Relaxed crystal structures

In3B4 (Pmmm), relaxed in r2SCAN:
{"group": "Pmmm", "cell": {"a": 3.323, "b": 4.47, "c": 7.859}, "sites": [["In", "1a", 0, 0, 0], ["In", "2t", 0.5, 0.5, 0.2373], ["B", "2j", 0.2505, 0, 0.5], ["B", "2n", 0, 0.3273, 0.5]]}

In3B4 (R-3m), relaxed in r2SCAN:
{"group": "R-3m", "cell": {"a": 4.851, "c": 49.942}, "sites": [["B", "18h", 0.1172, 0.2344, -0.0272], ["B", "18h", 0.1966, 0.3932, 0.0063], ["In", "6c", 0, 0, 0.2762], ["In", "6c", 0, 0, 0.418], ["In", "6c", 0, 0, 0.1121], ["In", "6c", 0, 0, 0.194], ["In", "3b", 0, 0, 0.5]]}

In3B4 (P-3m1), relaxed in r2SCAN:
{"group": "P-3m1", "cell": {"a": 4.885, "c": 48.827}, "sites": [["B", "6i", 0.1186, -0.1186, -0.0278], ["B", "6i", 0.1965, -0.1965, 0.0062], ["B", "6i", 0.7849, -0.7849, 0.0576], ["B", "6i", 0.8628, -0.8628, 0.0919], ["B", "6i", 0.4706, -0.4706, 0.0793], ["B", "6i", 0.5493, -0.5493, 0.1133], ["In", "2d", "1/3", "2/3", 0.1435], ["In", "2c", 0, 0, 0.1699], ["In", "2d", "2/3", "1/3", 0.1984], ["In", "2d", "1/3", "2/3", 0.2246], ["In", "2c", 0, 0, 0.25], ["In", "2d", "2/3", "1/3", 0.2805], ["In", "2d", "1/3", "2/3", 0.3072], ["In", "2c", 0, 0, 0.3354], ["In", "2d", "2/3", "1/3", 0.3615], ["In", "2d", "1/3", "2/3", 0.3898], ["In", "2c", 0, 0, 0.4174], ["In", "2d", "2/3", "1/3", 0.4446], ["In", "2d", "1/3", "2/3", 0.4731], ["In", "1b", 0, 0, 0.5]]}

In3B4 (C2/m), relaxed in r2SCAN:
{"group": "C2/m", "cell": {"a": 8.844, "b": 4.842, "c": 47.182, "beta": 91.6}, "sites": [["B", "4i", 0.1131, 0, 0.0295], ["B", "8j", 0.1641, 0.1789, -0.0008], ["B", "4i", -0.0889, 0, 0.0314], ["B", "8j", 0.0049, 0.2965, 0.0188], ["B", "4i", 0.4604, 0, 0.1147], ["B", "8j", 0.5203, 0.1788, 0.0847], ["B", "4i", 0.2685, 0, 0.1167], ["B", "8j", 0.3619, 0.311, 0.1039], ["B", "4i", 0.243, 0, 0.0558], ["B", "8j", 0.1928, 0.1793, 0.0862], ["B", "4i", 0.4452, 0, 0.054], ["B", "8j", 0.3516, 0.2953, 0.0662], ["In", "4i", 0.6648, 0, 0.1447], ["In", "4i", 0.2828, 0, 0.1711], ["In", "4i", -0.047, 0, 0.195], ["In", "4i", 0.6683, 0, 0.2291], ["In", "4i", 0.3611, 0, 0.2533], ["In", "4i", 0.0446, 0, 0.2815], ["In", "4i", 0.7235, 0, 0.3084], ["In", "4i", 0.4004, 0, 0.3353], ["In", "4i", 0.0818, 0, 0.3634], ["In", "4i", 0.7675, 0, 0.3915], ["In", "4i", 0.4516, 0, 0.4182], ["In", "4i", 0.1346, 0, 0.4446], ["In", "4i", 0.8179, 0, 0.4724], ["In", "2d", 0.5, 0, 0.5]]}

In3B4 (P-1), relaxed in r2SCAN:
{"group": "P-1", "cell": {"a": 5.049, "b": 5.049, "c": 47.577, "alpha": 89.4, "beta": 85.01, "gamma": 57.96}, "sites": [["B", "2i", 0.0776, 0.1227, 0.0293], ["B", "2i", -0.0127, 0.342, -0.0008], ["B", "2i", 0.3432, -0.0139, -0.0008], ["B", "2i", -0.127, -0.079, 0.0313], ["B", "2i", -0.3126, 0.3056, 0.0187], ["B", "2i", 0.2768, -0.2838, 0.0187], ["B", "2i", 0.324, 0.4989, 0.114], ["B", "2i", 0.2417, 0.7264, 0.0841], ["B", "2i", 0.5972, 0.3708, 0.0841], ["B", "2i", 0.1286, 0.3075, 0.1164], ["B", "2i", -0.0713, 0.7058, 0.1033], ["B", "2i", 0.5471, 0.0872, 0.1033], ["B", "2i", 0.1764, 0.2616, 0.0555], ["B", "2i", -0.0886, 0.3993, 0.0858], ["B", "2i", 0.2676, 0.0431, 0.0858], ["B", "2i", 0.3813, 0.4637, 0.0536], ["B", "2i", -0.0207, 0.6667, 0.0658], ["B", "2i", 0.5655, 0.0805, 0.0658], ["In", "2i", 0.4982, 0.7122, 0.1425], ["In", "2i", 0.0323, 0.2901, 0.1707], ["In", "2i", -0.3028, -0.0142, 0.1893], ["In", "2i", 0.4409, 0.8123, 0.2444], ["In", "2i", 0.141, 0.4902, 0.2292], ["In", "2i", -0.1354, 0.293, 0.2846], ["In", "2i", 0.5214, 0.9748, 0.3051], ["In", "2i", 0.1482, 0.6481, 0.3298], ["In", "2i", 0.317, 0.0483, 0.3701], ["In", "2i", 0.9503, 0.7377, 0.3948], ["In", "2i", 0.5828, 0.4279, 0.4193], ["In", "2i", 0.2022, 0.1326, 0.4485], ["In", "2i", 0.8466, 0.8193, 0.4731], ["In", "1h", 0.5, 0.5, 0.5]]}

In3B4 (C2/m), relaxed in r2SCAN:
{"group": "C2/m", "cell": {"a": 8.836, "b": 5.012, "c": 55.594, "beta": 98.15}, "sites": [["B", "4i", 0.3368, 0, 0.0615], ["B", "8j", 0.3703, 0.1757, 0.0356], ["B", "4i", 0.1355, 0, 0.0632], ["B", "8j", 0.2225, 0.2897, 0.0525], ["B", "4i", 0.0739, 0, 0.0112], ["B", "8j", 0.0416, 0.176, 0.037], ["B", "4i", 0.2755, 0, 0.0094], ["B", "8j", 0.1893, 0.2901, 0.0203], ["B", "8j", 0.7793, 0.1807, 0.108], ["B", "8j", 0.6325, 0.3322, 0.1227], ["B", "4i", 0.4842, 0, 0.084], ["B", "8j", 0.4574, 0.1871, 0.1092], ["B", "4i", 0.6915, 0, 0.082], ["B", "8j", 0.6022, 0.288, 0.0916], ["In", "4i", 0.8227, 0, 0.1492], ["In", "4i", 0.504, 0, 0.1512], ["In", "4i", 0.1889, 0, 0.1746], ["In", "4i", 0.5583, 0, 0.2123], ["In", "4i", 0.2468, 0, 0.2314], ["In", "4i", -0.0633, 0, 0.2524], ["In", "4i", 0.6325, 0, 0.2779], ["In", "4i", 0.3173, 0, 0.2983], ["In", "4i", 0.002, 0, 0.3203], ["In", "4i", 0.6894, 0, 0.3439], ["In", "4i", 0.3767, 0, 0.3662], ["In", "4i", 0.0654, 0, 0.3885], ["In", "4i", 0.753, 0, 0.4102], ["In", "4i", 0.439, 0, 0.4332], ["In", "4i", 0.1248, 0, 0.4552], ["In", "4i", 0.8121, 0, 0.4775], ["In", "2d", 0.5, 0, 0.5]]}

In3B4 (C2/m), relaxed in r2SCAN:
{"group": "C2/m", "cell": {"a": 8.839, "b": 4.897, "c": 47.729, "beta": 89.26}, "sites": [["B", "4i", 0.107, 0, 0.0291], ["B", "8j", 0.1645, 0.1779, -0.0008], ["B", "4i", -0.0957, 0, 0.031], ["B", "8j", 0.0008, 0.2946, 0.0186], ["B", "4i", 0.4379, 0, 0.1132], ["B", "8j", 0.5035, 0.1777, 0.0835], ["B", "4i", 0.245, 0, 0.1155], ["B", "8j", 0.3411, 0.3091, 0.1025], ["B", "4i", 0.2319, 0, 0.055], ["B", "8j", 0.1752, 0.178, 0.0851], ["B", "4i", 0.4348, 0, 0.0531], ["B", "8j", 0.3382, 0.2929, 0.0653], ["In", "4i", 0.6387, 0, 0.1412], ["In", "4i", 0.1946, 0, 0.1692], ["In", "4i", -0.119, 0, 0.1877], ["In", "4i", 0.371, 0, 0.2261], ["In", "4i", 0.6811, 0, 0.2423], ["In", "4i", 0.1699, 0, 0.281], ["In", "4i", -0.141, 0, 0.2982], ["In", "4i", 0.3547, 0, 0.3371], ["In", "4i", 0.6644, 0, 0.3539], ["In", "4i", 0.1697, 0, 0.3939], ["In", "4i", -0.1449, 0, 0.4097], ["In", "4i", 0.3572, 0, 0.4516], ["In", "4i", 0.6804, 0, 0.4696], ["In", "2c", 0, 0, 0.5]]}

In3B4 (C2/m), relaxed in PBEsol:
{"group": "C2/m", "cell": {"a": 8.834, "b": 4.871, "c": 46.871, "beta": 85.07}, "sites": [["B", "4i", 0.0951, 0, 0.0297], ["B", "8j", 0.1644, 0.1787, -0.0009], ["B", "4i", -0.108, 0, 0.0317], ["B", "8j", -0.0065, 0.2962, 0.019], ["B", "4i", 0.3936, 0, 0.1151], ["B", "8j", 0.4709, 0.1784, 0.0849], ["B", "4i", 0.1999, 0, 0.1177], ["B", "8j", 0.3013, 0.3098, 0.1044], ["B", "4i", 0.2112, 0, 0.056], ["B", "8j", 0.1426, 0.1788, 0.0866], ["B", "4i", 0.4146, 0, 0.0539], ["B", "8j", 0.3131, 0.2949, 0.0664], ["In", "4i", 0.5821, 0, 0.144], ["In", "4i", 0.1419, 0, 0.1718], ["In", "4i", -0.1802, 0, 0.1897], ["In", "4i", 0.2916, 0, 0.2294], ["In", "4i", 0.5963, 0, 0.2443], ["In", "4i", 0.058, 0, 0.2837], ["In", "4i", -0.2572, 0, 0.3013], ["In", "4i", 0.2181, 0, 0.3401], ["In", "4i", 0.5204, 0, 0.3573], ["In", "4i", 0.0455, 0, 0.3998], ["In", "4i", -0.2823, 0, 0.4126], ["In", "4i", 0.3716, 0, 0.4468], ["In", "4i", 0.6832, 0, 0.4779], ["In", "2c", 0, 0, 0.5]]}

In3B4 (P-3m1), relaxed in PBEsol:
{"group": "P-3m1", "cell": {"a": 4.911, "c": 45.664}, "sites": [["B", "6i", 0.1185, -0.1185, -0.0296], ["B", "6i", 0.1968, -0.1968, 0.0066], ["B", "6i", 0.7848, -0.7848, 0.0615], ["B", "6i", 0.863, -0.863, 0.098], ["B", "6i", 0.4704, -0.4704, 0.0845], ["B", "6i", 0.5494, -0.5494, 0.1208], ["In", "2d", "1/3", "2/3", 0.1525], ["In", "2c", 0, 0, 0.179], ["In", "2d", "2/3", "1/3", 0.2069], ["In", "2d", "1/3", "2/3", 0.2316], ["In", "2c", 0, 0, 0.258], ["In", "2d", "2/3", "1/3", 0.287], ["In", "2d", "1/3", "2/3", 0.3136], ["In", "2c", 0, 0, 0.3398], ["In", "2d", "2/3", "1/3", 0.3663], ["In", "2d", "1/3", "2/3", 0.3926], ["In", "2c", 0, 0, 0.4201], ["In", "2d", "2/3", "1/3", 0.4461], ["In", "2d", "1/3", "2/3", 0.4741], ["In", "1b", 0, 0, 0.5]]}

In3B4 (C2/m), relaxed in r2SCAN:
{"group": "C2/m", "cell": {"a": 8.856, "b": 4.873, "c": 48.796, "beta": 96.68}, "sites": [["B", "4i", 0.1272, 0, 0.0287], ["B", "8j", 0.1638, 0.1784, -0.0008], ["B", "4i", -0.0739, 0, 0.0305], ["B", "8j", 0.0138, 0.2955, 0.0183], ["B", "4i", 0.5147, 0, 0.1112], ["B", "8j", 0.5611, 0.1785, 0.0822], ["B", "4i", 0.3238, 0, 0.1133], ["B", "8j", 0.4113, 0.3117, 0.1009], ["B", "4i", 0.2698, 0, 0.0543], ["B", "8j", 0.2339, 0.1791, 0.0838], ["B", "4i", 0.4714, 0, 0.0524], ["B", "8j", 0.3835, 0.294, 0.0643], ["In", "4i", 0.7257, 0, 0.1428], ["In", "4i", 0.3994, 0, 0.1642], ["In", "4i", -0.097, 0, 0.2007], ["In", "4i", 0.22, 0, 0.2186], ["In", "4i", 0.7318, 0, 0.2568], ["In", "4i", 0.4316, 0, 0.2741], ["In", "4i", -0.0454, 0, 0.3122], ["In", "4i", 0.2745, 0, 0.3291], ["In", "4i", 0.8041, 0, 0.3677], ["In", "4i", 0.5036, 0, 0.384], ["In", "4i", 0.0157, 0, 0.4241], ["In", "4i", 0.3406, 0, 0.4385], ["In", "4i", 0.8155, 0, 0.4777], ["In", "2d", 0.5, 0, 0.5]]}

In3B4 (C2/m), relaxed in r2SCAN:
{"group": "C2/m", "cell": {"a": 8.881, "b": 4.891, "c": 32.165, "beta": 96.01}, "sites": [["In", "4i", 0.0308, 0, 0.1479], ["In", "4i", 0.0389, 0, 0.3867], ["In", "4i", 0.1469, 0, 0.2994], ["In", "4i", 0.1715, 0, 0.7274], ["In", "4i", 0.2646, 0, 0.4695], ["In", "4i", 0.2795, 0, 0.64], ["In", "4i", 0.3055, 0, 0.2161], ["In", "4i", 0.3917, 0, 0.8102], ["In", "4i", 0.4363, 0, 0.5571], ["B", "4i", 0.1871, 0, 0.894], ["B", "4i", 0.2278, 0, 0.9836], ["B", "4i", 0.3777, 0, 0.8905], ["B", "4i", 0.4292, 0, 0.9807], ["B", "8j", 0.0328, 0.3217, 0.0641], ["B", "8j", 0.14, 0.1779, 0.9382], ["B", "8j", 0.1835, 0.2068, 0.0346], ["B", "8j", 0.2097, 0.1906, 0.0901]]}
